Relaxed surfaces of ZnMnTeO6 (P312)

Miller indices refer to the conventional cell with roughly a = 5.0 Å, c = 4.5 Å. A slab's termination, or an adsorbate's site, needn't be the most stable one. Unless it was free, the lattice is the bulk crystal's, which may come from another functional.

A (0001) slab (12 Mn, 72 O, 12 Te and 12 Zn atoms), relaxed in r2SCAN+rVV10+U:
108
Lattice="8.6083 0 0 0 9.94 0 0 0 27.6588" pbc="T T F"
Zn 4.295 7.468 8.023
Zn 0.005 4.962 8.11
O 6.986 4.028 8.249
O 1.646 4.052 8.236
O 4.29 9.331 8.249
O 2.731 1.516 8.314
O 5.961 1.598 8.296
O 8.586 1.884 8.287
O 4.261 4.377 8.301
O 2.679 6.517 8.253
O 5.913 6.522 8.266
O 8.584 6.848 8.258
O 1.641 9.04 8.311
O 6.983 8.953 8.296
Te 5.774 0.049 9.336
Te 1.451 2.434 9.339
Mn 7.202 2.448 9.337
Mn 2.864 0.022 9.354
Te 5.701 4.918 9.392
Mn 2.879 4.957 9.354
Te 1.417 7.518 9.383
Mn 7.143 7.49 9.36
O 0.023 3.286 10.348
O 1.456 5.834 10.325
O 7.11 5.817 10.343
O 4.319 0.727 10.394
O 1.536 0.848 10.435
O 7.143 0.89 10.412
O 5.824 3.328 10.415
O 2.79 3.385 10.38
O 4.27 5.755 10.387
O 8.558 8.197 10.41
O 2.843 8.305 10.393
O 5.78 8.31 10.363
Zn 0.002 0.018 11.605
Zn 4.305 2.461 11.568
Zn 0.001 4.951 11.626
Zn 4.303 7.474 11.648
O 2.79 1.584 12.794
O 5.849 1.617 12.794
O 8.597 1.78 12.785
O 1.546 4.103 12.791
O 7.092 4.069 12.791
O 4.286 4.259 12.78
O 2.768 6.551 12.784
O 5.85 6.583 12.782
O 8.585 6.736 12.79
O 7.076 9.037 12.788
O 1.543 9.068 12.787
O 4.285 9.224 12.801
Mn 2.87 0 13.833
Te 5.739 0.006 13.835
Te 1.443 2.485 13.83
Mn 7.178 2.486 13.83
Mn 2.87 4.97 13.827
Te 5.739 4.965 13.825
Te 1.427 7.455 13.83
Mn 7.169 7.456 13.83
O 4.286 0.712 14.88
O 1.545 0.868 14.869
O 7.092 0.902 14.868
O 8.596 3.191 14.874
O 2.79 3.387 14.867
O 5.85 3.354 14.866
O 4.286 5.687 14.86
O 1.542 5.842 14.873
O 7.076 5.874 14.872
O 8.584 8.175 14.87
O 5.85 8.328 14.878
O 2.768 8.359 14.876
Zn 0 0.02 16.034
Zn 4.302 7.437 16.012
Zn 4.304 2.51 16.092
Zn 0.002 4.953 16.055
O 5.824 1.642 17.245
O 1.534 4.123 17.225
O 7.142 4.081 17.248
O 8.557 6.713 17.249
O 2.789 1.586 17.28
O 0.021 1.685 17.313
O 4.318 4.243 17.266
O 2.843 6.606 17.267
O 5.78 6.6 17.297
O 1.454 9.077 17.335
O 7.109 9.093 17.317
O 4.269 9.157 17.272
Mn 2.878 0.015 18.306
Te 5.7 0.053 18.268
Te 1.45 2.538 18.322
Mn 7.201 2.522 18.322
Mn 2.863 4.949 18.306
Te 5.773 4.921 18.325
Te 1.416 7.394 18.276
Mn 7.142 7.42 18.3
O 2.731 3.454 19.345
O 1.64 5.871 19.349
O 4.26 0.595 19.358
O 1.646 0.919 19.424
O 6.985 0.942 19.411
O 8.586 3.087 19.374
O 5.96 3.373 19.364
O 4.289 5.58 19.411
O 6.981 5.958 19.365
O 8.583 8.063 19.402
O 2.677 8.394 19.407
O 5.911 8.388 19.393
Zn 0.005 0.009 19.549
Zn 4.293 7.442 19.636

A (0001) slab (20 Mn, 120 O, 20 Te and 20 Zn atoms), relaxed in r2SCAN+rVV10+U with the first 64 atoms held:
180
Lattice="8.6083 0 0 0 9.94 0 0 0 36.578" pbc="T T F"
O 4.286 0.717 14.869
O 1.54 0.868 14.869
O 7.086 0.9 14.869
O 8.59 3.202 14.869
O 2.782 3.385 14.869
O 5.845 3.353 14.869
O 4.286 5.687 14.869
O 1.54 5.838 14.869
O 7.086 5.87 14.869
O 8.59 8.172 14.869
O 5.845 8.323 14.869
O 2.782 8.355 14.869
Zn 0 0 16.059
Zn 4.304 2.485 16.059
Zn 0 4.97 16.059
Zn 4.304 7.455 16.059
O 2.782 1.585 17.25
O 5.845 1.617 17.25
O 8.59 1.768 17.25
O 1.54 4.102 17.25
O 7.086 4.07 17.25
O 4.286 4.253 17.25
O 2.782 6.555 17.25
O 5.845 6.587 17.25
O 8.59 6.738 17.25
O 7.086 9.04 17.25
O 1.54 9.072 17.25
O 4.286 9.223 17.25
Mn 2.869 0 18.289
Te 5.739 0 18.289
Te 1.435 2.485 18.289
Mn 7.174 2.485 18.289
Mn 2.869 4.97 18.289
Te 5.739 4.97 18.289
Te 1.435 7.455 18.289
Mn 7.174 7.455 18.289
O 4.286 0.717 19.328
O 1.54 0.868 19.328
O 7.086 0.9 19.328
O 8.59 3.202 19.328
O 2.782 3.385 19.328
O 5.845 3.353 19.328
O 4.286 5.687 19.328
O 1.54 5.838 19.328
O 7.086 5.87 19.328
O 8.59 8.172 19.328
O 5.845 8.323 19.328
O 2.782 8.355 19.328
Zn 0 0 20.519
Zn 4.304 2.485 20.519
Zn 0 4.97 20.519
Zn 4.304 7.455 20.519
O 2.782 1.585 21.709
O 5.845 1.617 21.709
O 8.59 1.768 21.709
O 1.54 4.102 21.709
O 7.086 4.07 21.709
O 4.286 4.253 21.709
O 2.782 6.555 21.709
O 5.845 6.587 21.709
O 8.59 6.738 21.709
O 7.086 9.04 21.709
O 1.54 9.072 21.709
O 4.286 9.223 21.709
Zn 4.294 7.468 8.023
Zn 0.005 4.962 8.109
O 6.986 4.029 8.249
O 1.646 4.051 8.237
O 4.29 9.331 8.248
O 2.73 1.516 8.313
O 5.961 1.598 8.295
O 8.586 1.885 8.286
O 4.261 4.377 8.3
O 2.678 6.516 8.252
O 5.912 6.523 8.266
O 8.582 6.848 8.258
O 1.64 9.039 8.309
O 6.982 8.954 8.295
Te 5.773 0.049 9.335
Te 1.45 2.433 9.339
Mn 7.202 2.448 9.337
Mn 2.863 0.022 9.352
Te 5.7 4.918 9.392
Mn 2.878 4.957 9.354
Te 1.416 7.517 9.382
Mn 7.142 7.49 9.359
O 0.023 3.286 10.348
O 1.454 5.834 10.324
O 7.109 5.817 10.343
O 4.317 0.728 10.392
O 1.535 0.847 10.434
O 7.142 0.89 10.411
O 5.823 3.328 10.414
O 2.791 3.384 10.379
O 4.269 5.754 10.388
O 8.557 8.198 10.409
O 2.843 8.304 10.392
O 5.78 8.311 10.363
Zn 0.002 0.017 11.603
Zn 4.304 2.461 11.569
Zn 0 4.951 11.628
Zn 4.302 7.473 11.65
O 2.784 1.585 12.792
O 5.849 1.615 12.791
O 8.591 1.781 12.785
O 1.547 4.101 12.789
O 7.085 4.068 12.791
O 4.285 4.258 12.784
O 2.771 6.547 12.783
O 5.852 6.582 12.783
O 8.589 6.738 12.788
O 7.079 9.035 12.785
O 1.544 9.067 12.786
O 4.284 9.228 12.794
Mn 2.869 0.001 13.83
Te 5.74 0.002 13.83
Te 1.436 2.485 13.829
Mn 7.173 2.485 13.83
Mn 2.871 4.968 13.829
Te 5.737 4.968 13.829
Te 1.433 7.454 13.83
Mn 7.173 7.455 13.829
Te 1.433 2.486 22.748
Mn 7.173 2.486 22.749
Mn 2.871 4.971 22.749
Te 5.737 4.972 22.749
Te 1.436 7.454 22.749
Mn 7.173 7.456 22.749
Mn 2.869 9.938 22.748
Te 5.74 9.939 22.748
O 4.284 0.712 23.784
O 1.544 0.873 23.791
O 7.079 0.905 23.793
O 8.588 3.202 23.79
O 2.771 3.393 23.795
O 5.852 3.358 23.795
O 4.286 5.682 23.794
O 1.547 5.838 23.789
O 7.085 5.872 23.786
O 8.59 8.159 23.793
O 5.849 8.325 23.787
O 2.784 8.355 23.786
Zn 4.302 2.467 24.929
Zn -0.001 4.989 24.95
Zn 4.303 7.479 25.01
Zn 0.002 9.923 24.975
O 1.534 9.093 26.144
O 2.843 1.636 26.186
O 5.78 1.629 26.215
O 8.557 1.742 26.169
O 7.109 4.122 26.235
O 4.269 4.186 26.19
O 2.79 6.556 26.198
O 5.823 6.612 26.164
O 0.022 6.654 26.231
O 7.142 9.05 26.167
O 4.318 9.211 26.186
O 1.453 4.107 26.254
Te 1.416 2.423 27.195
Mn 7.141 2.449 27.218
Mn 2.878 4.984 27.224
Te 5.7 5.022 27.186
Te 1.45 7.507 27.24
Mn 7.201 7.491 27.241
Mn 2.863 9.919 27.226
Te 5.773 9.89 27.243
O 4.289 0.609 28.33
O 1.64 0.901 28.269
O 6.981 0.987 28.284
O 8.582 3.092 28.32
O 2.677 3.424 28.325
O 5.911 3.418 28.312
O 4.26 5.564 28.277
O 1.647 5.889 28.342
O 6.985 5.911 28.329
O 8.586 8.055 28.293
O 5.961 8.342 28.284
O 2.731 8.424 28.264
Zn 0.005 4.978 28.468
Zn 4.293 2.472 28.555
